Relaxed structures from a DFT study of the fcc Cu(111) / 4 atomic planes of bcc W(110) / fcc Cu(111) junction

They can include metastable forms and reference structures, such as a clean host or a free molecule. Learned potentials proposed many of the starting structures, and made any amorphous part.

The stack (Cu90W28), relaxed in r2SCAN under constraints:
118
Lattice="4.4134 0 0 -2.2067 11.2823 0 0 0 41" pbc="T T F"
Cu 2.846 0 6.5
Cu 0.639 1.254 6.5
Cu 2.846 2.507 6.5
Cu 0.639 3.761 6.5
Cu 2.846 5.014 6.5
Cu 0.639 6.268 6.5
Cu 2.846 7.522 6.5
Cu 0.639 8.775 6.5
Cu -1.567 10.029 6.5
Cu 1.394 0 8.565
Cu 3.601 1.254 8.565
Cu 1.394 2.507 8.565
Cu 3.601 3.761 8.565
Cu 1.394 5.014 8.565
Cu -0.812 6.268 8.565
Cu 1.394 7.522 8.565
Cu -0.812 8.775 8.565
Cu 1.394 10.029 8.565
Cu 4.366 0.007 10.614
Cu 2.156 1.259 10.616
Cu -0.063 2.515 10.626
Cu 2.131 3.771 10.635
Cu -0.081 5.026 10.636
Cu 2.131 6.28 10.633
Cu -0.063 7.537 10.621
Cu 2.154 8.792 10.612
Cu -0.049 10.043 10.613
Cu 2.961 0.004 12.687
Cu 0.724 1.247 12.674
Cu 2.876 2.505 12.686
Cu 0.62 3.771 12.704
Cu 2.812 5.031 12.712
Cu 0.628 6.292 12.7
Cu 2.888 7.559 12.678
Cu 0.732 8.813 12.671
Cu -1.449 10.052 12.688
Cu 3.734 1.289 14.741
Cu 1.352 2.533 14.736
Cu 1.39 7.544 14.729
Cu 1.648 0.035 14.798
Cu 3.403 3.78 14.799
Cu 1.14 5.043 14.832
Cu -0.984 6.301 14.784
Cu -0.645 8.787 14.752
Cu 1.663 10.045 14.807
W 0.274 0.244 17.017
W 2.508 1.855 17.007
W 0.332 3.466 17.021
W 2.549 5.08 17.03
W 0.327 6.694 17.015
W 2.501 8.304 17.007
W 0.271 9.914 17.019
W 2.497 0.245 19.238
W 0.303 1.855 19.237
W 2.524 3.467 19.239
W 0.323 5.08 19.24
W 2.522 6.693 19.237
W 0.301 8.304 19.235
W -1.917 9.915 19.237
W 0.291 0.245 21.477
W 2.51 1.856 21.478
W 0.317 3.467 21.476
W 2.529 5.08 21.475
W 0.315 6.693 21.478
W 2.507 8.304 21.479
W 0.29 9.915 21.478
W 2.481 0.245 23.698
W 0.301 1.855 23.708
W 2.538 3.466 23.695
W 0.342 5.08 23.685
W 2.534 6.694 23.699
W 0.295 8.304 23.708
W -1.935 9.915 23.696
Cu 3.857 0.042 25.915
Cu 1.199 3.788 25.918
Cu 3.347 5.05 25.883
Cu 1.22 6.309 25.929
Cu -0.544 10.052 25.908
Cu 1.531 1.297 25.973
Cu 3.562 2.541 25.98
Cu -0.82 7.552 25.985
Cu 1.559 8.795 25.964
Cu 0.755 0.012 28.028
Cu 2.932 1.254 28.041
Cu 0.671 2.513 28.029
Cu 2.828 3.779 28.011
Cu 0.606 5.038 28.003
Cu 2.834 6.299 28.015
Cu 0.681 7.566 28.036
Cu -1.475 8.82 28.044
Cu 0.758 10.06 28.027
Cu 2.159 0.015 30.101
Cu -0.05 1.266 30.099
Cu 2.145 2.522 30.09
Cu -0.075 3.778 30.08
Cu 2.127 5.033 30.079
Cu -0.075 6.288 30.082
Cu 2.144 7.544 30.094
Cu -0.052 8.8 30.102
Cu 2.159 10.05 30.102
Cu 3.602 0.007 32.15
Cu 1.395 1.261 32.15
Cu 3.602 2.515 32.15
Cu 1.395 3.768 32.15
Cu -0.812 5.022 32.15
Cu 1.395 6.275 32.15
Cu -0.812 7.529 32.15
Cu 1.395 8.782 32.15
Cu -0.812 10.036 32.15
Cu 0.64 0.007 34.215
Cu 2.847 1.261 34.215
Cu 0.64 2.515 34.215
Cu 2.847 3.768 34.215
Cu 0.64 5.022 34.215
Cu 2.847 6.275 34.215
Cu 0.64 7.529 34.215
Cu -1.567 8.782 34.215
Cu 0.64 10.036 34.215

The stack (Cu88W28), relaxed in r2SCAN under constraints:
116
Lattice="4.4134 0 0 -2.2067 11.2823 0 0 0 41" pbc="T T F"
Cu 2.846 0 6.5
Cu 0.639 1.254 6.5
Cu 2.846 2.507 6.5
Cu 0.639 3.761 6.5
Cu 2.846 5.014 6.5
Cu 0.639 6.268 6.5
Cu 2.846 7.522 6.5
Cu 0.639 8.775 6.5
Cu -1.567 10.029 6.5
Cu 1.394 0 8.565
Cu 3.601 1.254 8.565
Cu 1.394 2.507 8.565
Cu 3.601 3.761 8.565
Cu 1.394 5.014 8.565
Cu -0.812 6.268 8.565
Cu 1.394 7.522 8.565
Cu -0.812 8.775 8.565
Cu 1.394 10.029 8.565
Cu 4.381 0.022 10.614
Cu 2.182 1.264 10.631
Cu -0.028 2.503 10.622
Cu 2.163 3.754 10.608
Cu -0.076 5.017 10.614
Cu 2.1 6.279 10.627
Cu -0.111 7.529 10.63
Cu 2.119 8.787 10.617
Cu -0.054 10.05 10.606
Cu 0.73 3.784 12.646
Cu -1.51 10.036 12.638
Cu 3.001 0.002 12.684
Cu 0.841 1.265 12.736
Cu 3.022 2.537 12.706
Cu 2.824 5.035 12.656
Cu 0.531 6.277 12.724
Cu 2.724 7.541 12.739
Cu 0.586 8.788 12.672
Cu 3.833 1.223 14.722
Cu 1.659 2.798 14.717
Cu -0.416 4.433 14.712
Cu 1.911 6.065 14.725
Cu -0.28 7.653 14.727
Cu 1.837 9.266 14.713
Cu -0.519 10.917 14.712
W 1.785 4.436 16.747
W -0.424 9.279 16.747
W 1.78 1.214 16.761
W -0.426 2.828 16.755
W -0.419 6.047 16.752
W 1.786 7.666 16.755
W 1.779 10.884 16.751
W 3.985 1.215 18.972
W 1.783 2.827 18.969
W -0.42 4.439 18.966
W 1.789 6.05 18.967
W -0.421 7.663 18.969
W 1.781 9.274 18.968
W -0.429 10.885 18.969
W 1.778 1.214 21.213
W -0.417 2.825 21.21
W 1.796 4.438 21.206
W -0.415 6.051 21.209
W 1.781 7.662 21.213
W -0.435 9.274 21.212
W 1.77 10.885 21.211
W 3.979 1.214 23.441
W 1.801 2.824 23.43
W -0.391 4.438 23.416
W 1.806 6.052 23.428
W -0.43 7.662 23.442
W 1.752 9.272 23.432
W -0.457 10.886 23.431
Cu 2.613 4.461 25.613
Cu 0.465 5.724 25.648
Cu -1.29 9.464 25.648
Cu 0.923 10.735 25.643
Cu 0.817 0.71 25.698
Cu 2.854 1.955 25.715
Cu 0.484 3.2 25.658
Cu 2.829 6.968 25.711
Cu 0.799 8.21 25.704
Cu 2.094 3.19 27.742
Cu -0.134 4.451 27.731
Cu 2.089 5.71 27.741
Cu 2.199 0.668 27.771
Cu -0.059 1.924 27.762
Cu -0.068 6.977 27.762
Cu 2.192 8.234 27.776
Cu 0.016 9.476 27.762
Cu 2.225 10.71 27.757
Cu 3.622 0.679 29.829
Cu 1.404 1.935 29.82
Cu 3.598 3.191 29.809
Cu 1.384 4.446 29.807
Cu -0.819 5.7 29.809
Cu 1.399 6.956 29.82
Cu -0.795 8.212 29.831
Cu 1.416 9.464 29.832
Cu -0.789 10.711 29.83
Cu 0.649 0.673 31.878
Cu 2.856 1.927 31.878
Cu 0.649 3.181 31.878
Cu 2.856 4.434 31.878
Cu 0.649 5.688 31.878
Cu 2.856 6.941 31.878
Cu 0.649 8.195 31.878
Cu -1.557 9.448 31.878
Cu 0.649 10.702 31.878
Cu 2.101 0.673 33.943
Cu -0.105 1.927 33.943
Cu 2.101 3.181 33.943
Cu -0.105 4.434 33.943
Cu 2.101 5.688 33.943
Cu -0.105 6.941 33.943
Cu 2.101 8.195 33.943
Cu -0.105 9.448 33.943
Cu 2.101 10.702 33.943

The stack (Cu90W28), relaxed in r2SCAN under constraints:
118
Lattice="4.4134 0 0 -2.2067 11.2823 0 0 0 41" pbc="T T F"
Cu 2.846 0 6.5
Cu 0.639 1.254 6.5
Cu 2.846 2.507 6.5
Cu 0.639 3.761 6.5
Cu 2.846 5.014 6.5
Cu 0.639 6.268 6.5
Cu 2.846 7.522 6.5
Cu 0.639 8.775 6.5
Cu -1.567 10.029 6.5
Cu 1.394 0 8.565
Cu 3.601 1.254 8.565
Cu 1.394 2.507 8.565
Cu 3.601 3.761 8.565
Cu 1.394 5.014 8.565
Cu -0.812 6.268 8.565
Cu 1.394 7.522 8.565
Cu -0.812 8.775 8.565
Cu 1.394 10.029 8.565
Cu 4.372 0.005 10.613
Cu 2.156 1.26 10.621
Cu -0.065 2.516 10.633
Cu 2.133 3.771 10.636
Cu -0.072 5.025 10.635
Cu 2.146 6.281 10.625
Cu -0.048 7.537 10.612
Cu 2.165 8.79 10.611
Cu -0.04 10.037 10.612
Cu 0.703 1.246 12.678
Cu 2.854 2.512 12.698
Cu 0.62 3.773 12.712
Cu 2.837 5.032 12.705
Cu 0.677 6.299 12.684
Cu -1.474 7.558 12.666
Cu 0.767 8.801 12.678
Cu -1.433 10.036 12.687
Cu 0.752 11.275 12.673
Cu 3.638 1.278 14.725
Cu -0.853 6.291 14.737
Cu 1.535 7.533 14.732
Cu 1.598 0.032 14.753
Cu 1.262 2.522 14.774
Cu 3.374 3.78 14.828
Cu 1.205 5.045 14.805
Cu -0.542 8.783 14.787
Cu 1.69 10.054 14.805
W 0.32 0.477 17.002
W 2.556 2.087 17.01
W 0.369 3.701 17.027
W 2.572 5.315 17.017
W 0.339 6.925 17
W 2.517 8.536 17.008
W 0.303 10.149 17.013
W 2.535 0.476 19.23
W 0.34 2.086 19.232
W 2.557 3.699 19.236
W 0.35 5.312 19.232
W 2.548 6.924 19.227
W 0.329 8.536 19.229
W -1.883 10.148 19.231
W 0.324 0.475 21.469
W 2.536 2.087 21.471
W 0.341 3.698 21.474
W 2.557 5.31 21.47
W 0.35 6.922 21.467
W 2.547 8.535 21.47
W 0.33 10.146 21.472
W 2.511 0.474 23.685
W 0.312 2.087 23.691
W 2.545 3.696 23.701
W 0.364 5.308 23.688
W 2.577 6.923 23.679
W 0.352 8.536 23.693
W -1.884 10.145 23.698
Cu 3.905 0.581 25.889
Cu 1.676 1.854 25.905
Cu -0.988 5.599 25.904
Cu 1.173 6.861 25.877
Cu -0.941 8.116 25.927
Cu -0.602 10.603 25.94
Cu 3.754 3.107 25.964
Cu 1.369 4.352 25.965
Cu 1.437 9.358 25.972
Cu 0.787 0.59 28.009
Cu 2.989 1.822 28.015
Cu 0.747 3.063 28.029
Cu 2.898 4.322 28.02
Cu 0.644 5.59 28.005
Cu 2.839 6.852 28
Cu 0.657 8.117 28.01
Cu -1.495 9.384 28.025
Cu 0.762 10.636 28.026
Cu 3.692 0.587 30.088
Cu 1.483 1.842 30.088
Cu 3.674 3.101 30.085
Cu 1.45 4.357 30.082
Cu -0.768 5.608 30.078
Cu 1.436 6.855 30.077
Cu -0.764 8.104 30.079
Cu 1.456 9.356 30.082
Cu -0.733 10.613 30.085
Cu 2.204 0.602 32.137
Cu -0.003 1.855 32.137
Cu 2.204 3.109 32.137
Cu -0.003 4.362 32.137
Cu 2.204 5.616 32.137
Cu -0.003 6.87 32.137
Cu 2.204 8.123 32.137
Cu -0.003 9.377 32.137
Cu 2.204 10.63 32.137
Cu 0.752 0.602 34.202
Cu 2.959 1.855 34.202
Cu 0.752 3.109 34.202
Cu 2.959 4.362 34.202
Cu 0.752 5.616 34.202
Cu 2.959 6.87 34.202
Cu 0.752 8.123 34.202
Cu -1.455 9.377 34.202
Cu 0.752 10.63 34.202

The stack (Cu89W28), relaxed in r2SCAN under constraints:
117
Lattice="4.4134 0 0 -2.2067 11.2823 0 0 0 41" pbc="T T F"
Cu 2.846 0 6.5
Cu 0.639 1.254 6.5
Cu 2.846 2.507 6.5
Cu 0.639 3.761 6.5
Cu 2.846 5.014 6.5
Cu 0.639 6.268 6.5
Cu 2.846 7.522 6.5
Cu 0.639 8.775 6.5
Cu -1.567 10.029 6.5
Cu 1.394 0 8.565
Cu 3.601 1.254 8.565
Cu 1.394 2.507 8.565
Cu 3.601 3.761 8.565
Cu 1.394 5.014 8.565
Cu -0.812 6.268 8.565
Cu 1.394 7.522 8.565
Cu -0.812 8.775 8.565
Cu 1.394 10.029 8.565
Cu 4.35 0.006 10.623
Cu 2.145 1.258 10.623
Cu -0.072 2.512 10.627
Cu 2.137 3.757 10.627
Cu -0.057 5.012 10.617
Cu 2.156 6.276 10.612
Cu -0.051 7.539 10.613
Cu 2.148 8.799 10.621
Cu -0.066 10.045 10.628
Cu 0.683 6.269 12.644
Cu 2.891 7.573 12.648
Cu 2.926 0.042 12.706
Cu 0.698 1.267 12.672
Cu 2.89 2.485 12.734
Cu 0.686 3.723 12.73
Cu 2.895 4.986 12.669
Cu 0.697 8.842 12.686
Cu -1.49 10.1 12.734
Cu 2.882 6.292 14.701
Cu 0.973 7.536 14.71
Cu 1.621 0.395 14.805
Cu -0.055 2.243 14.812
Cu 2.371 3.712 14.81
Cu 0.383 5.018 14.767
Cu -0.979 8.82 14.772
Cu 1.412 10.166 14.804
W 4.07 0.521 16.866
W 1.881 2.118 16.87
W -0.333 3.744 16.928
W 1.874 5.363 16.936
W -0.337 6.967 16.932
W 1.866 8.57 16.935
W -0.34 10.184 16.922
W 1.869 0.521 19.109
W -0.33 2.124 19.111
W 1.877 3.735 19.131
W -0.334 5.351 19.148
W 1.866 6.964 19.149
W -0.344 8.578 19.146
W 1.863 10.194 19.128
W 4.082 0.519 21.364
W 1.883 2.127 21.363
W -0.327 3.737 21.374
W 1.869 5.349 21.383
W -0.348 6.964 21.381
W 1.857 8.58 21.377
W -0.343 10.192 21.372
W 1.886 0.519 23.596
W -0.302 2.128 23.585
W 1.896 3.738 23.597
W -0.339 5.348 23.609
W 1.841 6.963 23.594
W -0.37 8.581 23.586
W 1.856 10.194 23.598
Cu 0.583 0.923 25.841
Cu 2.711 2.188 25.795
Cu 0.542 3.458 25.823
Cu -1.204 7.196 25.802
Cu 1.024 8.459 25.788
Cu -1.293 9.714 25.846
Cu 2.887 4.707 25.88
Cu 0.862 5.948 25.869
Cu 0.74 10.958 25.882
Cu 3.639 0.965 27.931
Cu 1.414 2.203 27.917
Cu 3.63 3.438 27.931
Cu 1.46 4.682 27.943
Cu -0.69 5.944 27.926
Cu 1.559 7.211 27.907
Cu -0.642 8.469 27.903
Cu 1.533 9.732 27.916
Cu -0.73 10.997 27.933
Cu 2.222 0.957 29.996
Cu 0.015 2.205 29.997
Cu 2.223 3.453 30
Cu 0.022 4.706 29.998
Cu 2.241 5.962 29.986
Cu 0.045 7.218 29.978
Cu 2.252 8.473 29.977
Cu 0.036 9.729 29.981
Cu 2.23 10.985 29.991
Cu 0.779 0.963 32.048
Cu 2.986 2.216 32.048
Cu 0.779 3.47 32.048
Cu 2.986 4.723 32.048
Cu 0.779 5.977 32.048
Cu 2.986 7.231 32.048
Cu 0.779 8.484 32.048
Cu -1.428 9.738 32.048
Cu 0.779 10.991 32.048
Cu 3.74 0.963 34.113
Cu 1.534 2.216 34.113
Cu -0.673 3.47 34.113
Cu 1.534 4.723 34.113
Cu -0.673 5.977 34.113
Cu 1.534 7.231 34.113
Cu -0.673 8.484 34.113
Cu 1.534 9.738 34.113
Cu -0.673 10.991 34.113

One of the parted halves (Cu45W28), relaxed in r2SCAN with the first 18 atoms held:
73
Lattice="4.4134 0 0 -2.2067 11.2823 0 0 0 41" pbc="T T F"
Cu 2.846 0 6.5
Cu 0.639 1.254 6.5
Cu 2.846 2.507 6.5
Cu 0.639 3.761 6.5
Cu 2.846 5.014 6.5
Cu 0.639 6.268 6.5
Cu 2.846 7.522 6.5
Cu 0.639 8.775 6.5
Cu -1.567 10.029 6.5
Cu 1.394 0 8.565
Cu 3.601 1.254 8.565
Cu 1.394 2.507 8.565
Cu 3.601 3.761 8.565
Cu 1.394 5.014 8.565
Cu -0.812 6.268 8.565
Cu 1.394 7.522 8.565
Cu -0.812 8.775 8.565
Cu 1.394 10.029 8.565
Cu 4.364 0.015 10.614
Cu 2.157 1.262 10.615
Cu -0.055 2.516 10.619
Cu 2.138 3.772 10.63
Cu -0.079 5.028 10.636
Cu 2.126 6.282 10.635
Cu -0.072 7.538 10.629
Cu 2.147 8.794 10.617
Cu -0.051 10.049 10.612
Cu 2.966 0.022 12.692
Cu 0.747 1.258 12.682
Cu 2.914 2.506 12.677
Cu 0.65 3.769 12.693
Cu 2.817 5.033 12.708
Cu 0.609 6.292 12.708
Cu 2.85 7.556 12.692
Cu 0.7 8.82 12.672
Cu -1.464 10.068 12.675
Cu 1.467 2.549 14.731
Cu -0.755 8.8 14.727
Cu 1.669 0.031 14.814
Cu 3.82 1.3 14.78
Cu 3.496 3.793 14.754
Cu 1.161 5.044 14.817
Cu -1.054 6.308 14.821
Cu 1.273 7.559 14.759
Cu 1.605 10.047 14.774
W 0.265 0.019 17.019
W 2.484 1.631 17.01
W 0.306 3.24 17.007
W 2.536 4.853 17.025
W 0.331 6.468 17.025
W 2.516 8.08 17.006
W 0.279 9.69 17.007
W 2.492 0.019 19.236
W 0.29 1.631 19.235
W 2.508 3.241 19.235
W 0.311 4.852 19.238
W 2.518 6.466 19.238
W 0.302 8.078 19.233
W 2.498 9.689 19.233
W 0.296 0.019 21.481
W 2.503 1.63 21.481
W 0.299 3.242 21.481
W 2.509 4.854 21.483
W 0.302 6.466 21.483
W 2.507 8.078 21.481
W 0.297 9.689 21.48
W 2.503 0.017 23.647
W 0.297 1.629 23.647
W 2.506 3.241 23.647
W 0.301 4.853 23.648
W 2.508 6.466 23.648
W 0.299 8.077 23.647
W 2.504 9.688 23.646

One of the parted halves (Cu45), relaxed in r2SCAN with the first 18 atoms held:
45
Lattice="4.4134 0 0 -2.2067 11.2823 0 0 0 41" pbc="T T F"
Cu 3.602 0.007 32.15
Cu 1.395 1.261 32.15
Cu 3.602 2.515 32.15
Cu 1.395 3.768 32.15
Cu -0.812 5.022 32.15
Cu 1.395 6.275 32.15
Cu -0.812 7.529 32.15
Cu 1.395 8.782 32.15
Cu -0.812 10.036 32.15
Cu 0.64 0.007 34.215
Cu 2.847 1.261 34.215
Cu 0.64 2.515 34.215
Cu 2.847 3.768 34.215
Cu 0.64 5.022 34.215
Cu 2.847 6.275 34.215
Cu 0.64 7.529 34.215
Cu -1.567 8.782 34.215
Cu 0.64 10.036 34.215
Cu 1.445 1.248 25.995
Cu 3.652 2.502 25.994
Cu 1.446 3.755 25.996
Cu -0.762 5.009 25.994
Cu 1.445 6.263 25.994
Cu -0.764 7.516 25.994
Cu 1.443 8.769 25.994
Cu -0.764 10.023 25.995
Cu 1.444 11.277 25.995
Cu 0.688 0.001 28.034
Cu 2.896 1.255 28.035
Cu 0.689 2.509 28.035
Cu 2.896 3.763 28.035
Cu 0.688 5.016 28.034
Cu 2.895 6.27 28.034
Cu 0.688 7.523 28.034
Cu -1.519 8.776 28.034
Cu 0.688 10.03 28.034
Cu 2.145 0.005 30.093
Cu -0.062 1.258 30.093
Cu 2.145 2.512 30.093
Cu -0.061 3.765 30.093
Cu 2.145 5.019 30.093
Cu -0.062 6.272 30.093
Cu 2.145 7.525 30.093
Cu -0.062 8.779 30.093
Cu 2.145 10.033 30.092
